Relaxed structures from a DFT study of interstitial Cu at the Ga core of the 30° Shockley partial in GaAs (F-43m)

They can include metastable forms and reference structures, such as a clean host or a free molecule. Learned potentials proposed many of the starting structures, and made any amorphous part.

The defect in the dipole's cell (As288CuGa288, charge +3), relaxed in r2SCAN:
577
Lattice="21.4436 -19.6645 0.9696 20.3312 19.6645 -0.8532 0 0 16.0337" pbc="T T T"
As 12.494 9.393 -0.352
Ga 28.72 10.23 -0.289
As 17.195 6.132 -0.18
Ga 26.441 6.961 -0.185
As 19.485 9.398 -0.166
As 26.421 9.404 -0.204
Ga 14.826 10.206 -0.237
Ga 21.8 10.212 -0.157
As 14.852 12.673 -0.222
Ga 24.111 13.482 -0.156
As 21.907 2.855 -0.055
Ga 17.261 3.682 -0.109
Ga 24.199 3.683 -0.071
As 24.145 6.131 -0.139
Ga 19.511 6.945 -0.145
As 21.802 12.666 -0.132
Ga 17.185 13.482 -0.147
As 17.246 15.942 -0.073
As 24.134 15.934 -0.088
Ga 19.58 16.778 -0.041
As 12.973 -0.457 0.145
As 19.733 -0.413 0.076
Ga 15.219 0.413 0.06
Ga 22.031 0.405 0.064
Ga 28.824 0.479 0.062
Ga 19.87 -2.864 0.188
Cu 31.752 -0.016 0.193
Ga 12.991 -2.916 0.287
Ga 26.843 -2.892 0.278
As 29.284 -6.968 0.423
Ga 10.73 -6.298 0.465
Ga 31.615 -6.146 0.524
As 10.759 -3.892 0.473
As 31.639 -3.658 0.463
As 8.393 -7.004 0.59
Ga 6.099 -2.9 0.712
Ga 33.99 -2.851 0.808
As 6.136 -0.427 0.848
Ga 3.898 0.443 0.949
As 34.038 -0.363 1.056
As 41.203 -0.421 1.072
Ga 38.92 0.426 1.119
As 4.221 2.882 1.193
Ga 6.584 3.68 1.263
As 6.637 6.136 1.37
Ga 34.491 3.782 1.477
As 34.529 6.213 1.521
Ga 8.982 6.912 1.563
Ga 11.328 10.222 1.63
As 11.429 2.804 1.685
As 32.18 3.04 1.695
As 13.69 6.123 1.728
Ga 29.889 7.032 1.695
As 29.888 9.46 1.701
As 9.58 -0.621 1.76
Ga 13.745 3.668 1.804
As 27.611 6.159 1.812
Ga 16.016 6.941 1.808
As 16 9.399 1.78
As 22.957 9.396 1.845
Ga 18.323 10.211 1.834
Ga 25.263 10.214 1.81
As 25.259 12.661 1.832
As 18.434 2.858 1.921
As 25.366 2.863 1.94
Ga 20.74 3.677 1.937
Ga 27.642 3.714 1.893
As 20.677 6.127 1.87
Ga 22.983 6.946 1.865
As 18.338 12.669 1.859
Ga 20.658 13.488 1.882
Ga 23.025 16.776 1.944
As 29.995 -0.448 2.03
As 20.707 15.944 1.955
As 16.287 -0.413 2.121
As 23.2 -0.423 2.085
Ga 11.767 0.392 2.078
Ga 18.585 0.411 2.083
Ga 25.478 0.415 2.075
As 18.733 -16.781 2.181
Ga 21.052 -15.95 2.157
As 21.109 -13.498 2.241
As 21.042 -3.686 2.203
Ga 16.415 -2.864 2.221
Ga 23.35 -2.875 2.216
Ga 23.432 -12.686 2.257
Ga 16.508 -12.649 2.297
As 16.506 -10.206 2.327
As 23.449 -10.23 2.291
Ga 18.818 -9.397 2.287
Ga 25.774 -9.428 2.34
As 25.761 -6.969 2.32
As 18.791 -6.948 2.275
Ga 14.16 -6.148 2.349
Ga 21.103 -6.138 2.265
As 14.122 -3.698 2.307
As 28.037 -3.704 2.32
Ga 28.085 -6.167 2.399
Ga 9.556 -3.007 2.403
Ga 30.356 -2.888 2.381
As 30.448 -10.275 2.495
Ga 11.876 -9.421 2.464
As 11.864 -6.985 2.492
As 32.793 -6.963 2.558
Ga 7.232 -6.197 2.61
Ga 32.1 0.753 2.562
Ga 35.129 -6.162 2.736
As 7.249 -3.754 2.663
Ga 7.487 0.411 2.739
As 35.183 -3.689 2.803
Ga 37.536 -2.888 2.899
As 2.828 -0.425 2.957
Ga 0.55 0.426 3.002
As 37.706 -0.421 3.068
Ga 35.429 0.442 3.161
As 7.796 2.822 3.257
As 35.608 2.898 3.431
Ga 33.383 7.018 3.549
Ga 10.172 3.576 3.611
As 10.164 6.061 3.6
Ga 31.067 3.894 3.717
As 31.051 6.295 3.692
Ga 12.493 6.915 3.707
As 12.495 9.391 3.659
Ga 28.728 10.244 3.724
As 17.189 6.126 3.831
Ga 26.449 6.968 3.821
As 19.486 9.397 3.843
As 26.427 9.414 3.805
Ga 14.825 10.21 3.769
As 14.846 12.678 3.783
As 14.93 2.852 3.852
As 28.837 2.893 3.874
Ga 17.253 3.672 3.905
Ga 24.206 3.685 3.937
As 24.153 6.134 3.87
Ga 19.508 6.942 3.866
Ga 21.802 10.215 3.852
As 21.812 12.672 3.877
Ga 17.177 13.487 3.861
Ga 24.126 13.493 3.853
As 17.231 15.948 3.934
As 24.176 15.95 3.92
As 21.915 2.857 3.955
Ga 19.562 16.777 3.967
As 19.77 -0.415 4.086
As 26.639 -0.426 4.098
Ga 15.065 0.41 4.095
Ga 22.058 0.409 4.082
Ga 28.9 0.433 4.087
As 22.188 -16.781 4.152
Ga 24.52 -15.953 4.172
Ga 17.594 -15.942 4.2
As 17.583 -3.685 4.224
As 24.53 -3.694 4.242
Ga 19.883 -2.866 4.199
As 12.739 -0.434 4.2
As 17.643 -13.49 4.282
As 24.586 -13.499 4.263
Ga 19.96 -12.673 4.253
Ga 26.919 -12.694 4.333
As 19.969 -10.219 4.287
Ga 15.357 -9.396 4.344
Ga 22.287 -9.409 4.291
As 15.332 -6.953 4.338
As 22.267 -6.955 4.278
Ga 24.586 -6.151 4.309
Ga 17.637 -6.134 4.281
Ga 12.944 -2.881 4.299
Ga 26.841 -2.878 4.287
As 13.054 -10.22 4.431
As 26.949 -10.232 4.357
As 29.294 -6.952 4.426
As 31.654 -3.607 4.436
Ga 29.284 -9.43 4.471
Ga 10.671 -6.13 4.484
Ga 31.622 -6.104 4.52
As 10.638 -3.655 4.496
As 8.382 -6.979 4.603
Ga 6.167 -2.903 4.716
Ga 34.035 -2.875 4.817
As 6.407 -0.44 4.81
Ga 4.081 0.416 4.926
Ga 32.251 0.662 5.038
As 41.136 -0.421 5.08
Ga 38.855 0.43 5.123
As 34.378 -0.441 5.193
As 4.248 2.871 5.192
Ga 6.599 3.671 5.257
As 6.647 6.132 5.367
Ga 34.521 3.798 5.464
As 34.543 6.226 5.53
Ga 8.987 6.915 5.564
Ga 11.327 10.233 5.634
As 11.387 2.782 5.716
As 32.237 3.016 5.656
As 13.678 6.107 5.741
Ga 29.891 7.037 5.717
As 29.889 9.464 5.718
Ga 13.725 3.644 5.822
As 27.614 6.157 5.818
Ga 16.007 6.934 5.816
As 15.995 9.395 5.786
Ga 18.32 10.211 5.841
Ga 25.261 10.21 5.819
As 25.254 12.655 5.847
As 18.44 2.859 5.929
As 25.376 2.861 5.947
Ga 20.745 3.677 5.945
Ga 27.654 3.709 5.859
As 20.679 6.128 5.878
Ga 22.985 6.945 5.872
As 22.956 9.394 5.854
As 18.336 12.67 5.864
Ga 20.658 13.491 5.886
Ga 23.027 16.785 5.939
As 30.241 -0.364 6.036
As 20.708 15.948 5.954
As 16.31 -0.418 6.072
As 23.218 -0.419 6.109
Ga 18.601 0.412 6.063
Ga 25.504 0.413 6.094
As 18.721 -16.779 6.186
Ga 21.044 -15.946 6.163
As 21.106 -13.494 6.248
As 21.048 -3.682 6.219
Ga 16.417 -2.868 6.216
Ga 23.356 -2.871 6.228
Ga 23.429 -12.675 6.265
Ga 16.52 -12.643 6.303
As 16.511 -10.2 6.34
As 23.453 -10.22 6.298
Ga 18.823 -9.392 6.298
Ga 25.78 -9.415 6.349
As 25.775 -6.953 6.327
As 18.795 -6.943 6.289
Ga 14.166 -6.151 6.343
Ga 21.106 -6.134 6.277
As 14.124 -3.703 6.285
As 28.073 -3.673 6.316
Ga 11.63 0.382 6.273
Ga 11.878 -9.424 6.434
As 11.867 -6.989 6.432
Ga 28.102 -6.142 6.401
Ga 30.392 -2.818 6.355
As 30.45 -10.272 6.499
As 32.79 -6.95 6.558
Ga 7.226 -6.208 6.635
Ga 9.524 -3.006 6.622
As 7.224 -3.771 6.711
Ga 35.132 -6.176 6.755
As 35.189 -3.71 6.828
Ga 37.541 -2.89 6.923
As 2.848 -0.413 6.898
Ga 7.349 0.432 6.938
Ga 0.556 0.428 6.964
As 37.759 -0.428 7.141
Ga 35.516 0.475 7.184
As 9.516 -0.614 7.251
As 7.759 2.849 7.284
As 35.632 2.919 7.432
Ga 33.383 7.034 7.55
Ga 10.149 3.595 7.633
As 10.155 6.074 7.61
Ga 31.065 3.797 7.665
As 31.076 6.227 7.686
Ga 12.488 6.921 7.714
As 12.493 9.397 7.663
Ga 28.721 10.231 7.74
As 17.193 6.134 7.837
Ga 26.446 6.958 7.825
As 26.423 9.402 7.814
Ga 14.827 10.205 7.78
As 14.853 12.67 7.797
As 14.95 2.85 7.859
As 28.822 2.904 7.874
Ga 17.259 3.684 7.908
Ga 24.21 3.681 7.94
As 24.15 6.13 7.88
Ga 19.51 6.947 7.871
As 19.484 9.399 7.85
Ga 21.798 10.214 7.859
As 21.8 12.668 7.885
Ga 17.184 13.484 7.872
Ga 24.11 13.484 7.861
As 17.246 15.945 7.948
As 24.132 15.936 7.929
Ga 29.009 0.467 8.008
As 21.915 2.855 7.965
Ga 19.581 16.78 7.979
As 19.747 -0.41 8.102
As 26.733 -0.415 8.096
Ga 15.216 0.413 8.078
Ga 22.051 0.407 8.096
As 22.189 -16.78 8.152
Ga 24.524 -15.955 8.17
Ga 17.613 -15.93 8.214
As 17.571 -3.677 8.234
As 24.553 -3.683 8.248
Ga 19.875 -2.861 8.208
As 12.97 -0.457 8.162
As 17.653 -13.481 8.291
As 24.588 -13.501 8.263
Ga 19.968 -12.666 8.263
Ga 26.924 -12.703 8.334
As 19.978 -10.214 8.296
Ga 22.295 -9.402 8.3
As 15.32 -6.945 8.349
As 22.28 -6.948 8.286
Ga 17.628 -6.128 8.291
Ga 24.599 -6.141 8.315
Ga 12.99 -2.915 8.305
Ga 26.87 -2.87 8.285
As 13.034 -10.193 8.439
As 26.951 -10.237 8.363
Ga 15.348 -9.392 8.352
As 29.292 -6.952 8.431
As 31.637 -3.611 8.435
Ga 29.283 -9.432 8.477
Ga 10.73 -6.298 8.484
Ga 31.619 -6.109 8.527
As 10.758 -3.892 8.491
As 8.393 -7.003 8.615
Ga 6.097 -2.898 8.729
Ga 34 -2.898 8.819
As 6.132 -0.426 8.864
Ga 3.894 0.444 8.965
As 34.285 -0.424 9.122
As 41.21 -0.42 9.099
Ga 38.93 0.43 9.149
As 4.218 2.884 9.209
Ga 6.583 3.681 9.279
As 6.636 6.138 9.386
Ga 34.556 3.805 9.466
As 34.543 6.229 9.529
Ga 32.233 0.676 9.604
Ga 8.982 6.914 9.579
Ga 11.326 10.229 9.643
As 11.428 2.805 9.701
As 32.239 3.054 9.68
As 13.689 6.124 9.743
Ga 29.911 7.005 9.71
As 29.897 9.44 9.722
As 9.578 -0.62 9.776
Ga 13.743 3.669 9.82
As 27.62 6.162 9.825
Ga 16.015 6.941 9.825
As 15.999 9.399 9.798
Ga 25.262 10.214 9.825
As 25.259 12.661 9.848
As 18.433 2.859 9.936
Ga 27.65 3.72 9.867
As 20.675 6.129 9.885
Ga 22.982 6.948 9.878
As 22.956 9.397 9.86
Ga 18.322 10.211 9.851
As 18.337 12.669 9.877
Ga 20.657 13.488 9.9
As 25.382 2.86 9.955
Ga 20.74 3.679 9.95
As 20.707 15.944 9.974
Ga 23.025 16.777 9.962
As 16.284 -0.414 10.137
As 23.259 -0.415 10.107
As 30.165 -0.409 10.11
Ga 11.764 0.393 10.094
Ga 18.58 0.412 10.098
Ga 25.563 0.415 10.088
As 18.737 -16.776 10.198
Ga 21.057 -15.946 10.174
As 21.057 -3.677 10.22
Ga 16.414 -2.864 10.238
Ga 23.369 -2.867 10.231
As 21.113 -13.493 10.257
Ga 23.436 -12.68 10.273
Ga 16.525 -12.641 10.31
As 16.513 -10.199 10.343
As 23.456 -10.223 10.307
Ga 18.825 -9.39 10.303
As 25.776 -6.955 10.335
As 18.799 -6.941 10.291
Ga 21.112 -6.13 10.281
As 14.121 -3.699 10.323
As 28.073 -3.68 10.329
Ga 25.781 -9.417 10.356
Ga 28.103 -6.151 10.411
Ga 14.161 -6.15 10.366
Ga 9.555 -3.007 10.421
Ga 30.406 -2.878 10.395
As 30.447 -10.272 10.509
Ga 11.879 -9.425 10.48
As 11.864 -6.988 10.509
As 32.789 -6.952 10.566
Ga 7.231 -6.194 10.629
As 7.248 -3.752 10.68
Ga 35.13 -6.174 10.76
As 35.182 -3.703 10.829
Ga 7.486 0.413 10.755
Ga 37.535 -2.889 10.923
As 2.83 -0.424 10.977
Ga 0.554 0.427 11.027
As 37.723 -0.42 11.117
Ga 35.469 0.486 11.159
As 7.795 2.823 11.273
As 35.625 2.926 11.449
Ga 10.171 3.577 11.627
As 10.163 6.062 11.616
Ga 33.397 7.007 11.565
Ga 31.056 3.81 11.714
As 31.08 6.231 11.705
Ga 12.492 6.916 11.722
As 12.494 9.392 11.672
Ga 28.732 10.237 11.737
As 17.188 6.126 11.847
Ga 26.447 6.969 11.832
As 26.428 9.413 11.819
Ga 14.824 10.207 11.789
As 14.845 12.675 11.807
As 14.929 2.852 11.868
As 28.81 2.934 11.902
Ga 17.252 3.672 11.919
Ga 24.204 3.689 11.944
As 24.151 6.136 11.883
Ga 19.506 6.942 11.881
As 19.486 9.397 11.859
Ga 21.801 10.215 11.868
As 21.813 12.671 11.893
Ga 17.177 13.483 11.879
Ga 24.126 13.492 11.869
As 24.177 15.949 11.936
As 21.914 2.858 11.965
As 17.23 15.945 11.955
Ga 19.563 16.776 11.988
As 19.772 -0.415 12.092
As 26.734 -0.421 12.144
Ga 15.061 0.409 12.109
Ga 22.061 0.41 12.079
Ga 28.986 0.52 12.061
As 22.187 -16.779 12.172
Ga 24.52 -15.952 12.19
Ga 17.616 -15.931 12.223
As 17.584 -3.686 12.238
Ga 19.884 -2.866 12.212
As 12.736 -0.435 12.216
As 17.65 -13.481 12.301
As 24.586 -13.498 12.281
Ga 19.967 -12.666 12.27
Ga 26.919 -12.694 12.35
As 19.974 -10.213 12.304
Ga 22.293 -9.403 12.307
As 22.277 -6.947 12.294
Ga 17.637 -6.135 12.297
Ga 24.598 -6.143 12.325
As 24.552 -3.682 12.259
Ga 12.943 -2.882 12.315
Ga 26.876 -2.883 12.304
As 13.053 -10.229 12.448
As 26.949 -10.232 12.374
Ga 15.357 -9.4 12.361
As 15.332 -6.956 12.354
As 29.292 -6.954 12.444
Ga 29.283 -9.433 12.488
Ga 10.671 -6.132 12.5
Ga 31.622 -6.121 12.542
As 10.638 -3.657 12.513
As 31.646 -3.623 12.47
As 8.383 -6.985 12.618
Ga 6.167 -2.901 12.733
Ga 34.013 -2.897 12.835
As 6.41 -0.438 12.827
Ga 4.085 0.417 12.944
As 34.32 -0.429 13.135
As 41.14 -0.422 13.107
Ga 38.862 0.432 13.157
As 4.248 2.872 13.209
Ga 6.599 3.67 13.273
As 6.646 6.131 13.383
Ga 34.545 3.799 13.502
As 34.541 6.225 13.557
Ga 8.987 6.912 13.58
As 11.388 2.782 13.732
As 32.227 3.051 13.717
Ga 29.9 7.012 13.725
As 29.893 9.445 13.724
Ga 11.327 10.225 13.651
Ga 13.725 3.644 13.838
As 13.678 6.107 13.757
As 27.609 6.168 13.834
Ga 16.007 6.932 13.834
As 15.995 9.393 13.804
Ga 25.261 10.209 13.834
Ga 32.332 0.672 13.855
As 18.439 2.858 13.942
Ga 27.622 3.729 13.906
As 20.677 6.127 13.892
Ga 22.983 6.945 13.886
As 22.955 9.394 13.869
Ga 18.32 10.208 13.858
As 18.338 12.667 13.881
As 25.254 12.654 13.862
Ga 20.659 13.488 13.903
As 25.356 2.864 13.959
Ga 20.743 3.677 13.957
As 20.711 15.945 13.971
Ga 23.03 16.783 13.955
As 16.308 -0.42 14.084
As 23.201 -0.423 14.105
Ga 18.597 0.411 14.07
Ga 25.48 0.417 14.086
As 18.722 -16.777 14.213
Ga 21.046 -15.946 14.185
As 21.046 -3.684 14.231
Ga 16.415 -2.87 14.23
Ga 23.355 -2.874 14.238
As 30.196 -0.432 14.231
As 21.106 -13.494 14.267
Ga 23.429 -12.677 14.283
Ga 16.522 -12.644 14.326
As 23.451 -10.222 14.316
Ga 18.822 -9.394 14.315
As 25.771 -6.959 14.346
As 18.793 -6.945 14.305
Ga 21.105 -6.136 14.292
As 14.123 -3.705 14.301
As 28.067 -3.689 14.349
Ga 11.63 0.382 14.29
As 16.509 -10.202 14.358
Ga 25.778 -9.42 14.367
As 11.866 -6.994 14.448
Ga 14.165 -6.154 14.359
Ga 28.099 -6.16 14.425
Ga 30.409 -2.918 14.44
As 30.449 -10.275 14.516
Ga 11.877 -9.43 14.451
As 32.789 -6.96 14.58
Ga 7.226 -6.208 14.647
Ga 9.524 -3.006 14.638
As 7.225 -3.77 14.726
Ga 35.127 -6.17 14.774
As 35.173 -3.699 14.853
Ga 37.531 -2.895 14.939
As 2.855 -0.415 14.915
Ga 0.565 0.426 14.982
Ga 7.351 0.433 14.956
As 37.721 -0.43 15.154
Ga 35.462 0.455 15.217
As 9.518 -0.614 15.269
As 7.76 2.85 15.301
As 35.615 2.905 15.477
Ga 10.15 3.595 15.65
As 10.155 6.073 15.627
Ga 33.372 7.027 15.581
Ga 31.033 3.804 15.748
As 31.059 6.231 15.715
Ga 12.489 6.919 15.732
As 14.951 2.85 15.875
As 28.783 2.911 15.902
As 26.603 -0.441 16.109
As 22.192 -16.782 16.171
Ga 24.526 -15.957 16.188
Ga 17.599 -15.938 16.238
As 17.567 -3.681 16.249
As 17.645 -13.488 16.314
As 24.587 -13.504 16.28
Ga 19.962 -12.672 16.282
As 19.971 -10.22 16.314
Ga 22.289 -9.41 16.318
As 22.269 -6.957 16.303
Ga 24.587 -6.154 16.334
Ga 17.625 -6.132 16.307
As 24.53 -3.698 16.265
Ga 26.922 -12.708 16.352
As 26.947 -10.244 16.381
Ga 15.344 -9.395 16.371
As 15.316 -6.949 16.366
As 13.029 -10.198 16.458
Ga 29.279 -9.444 16.496
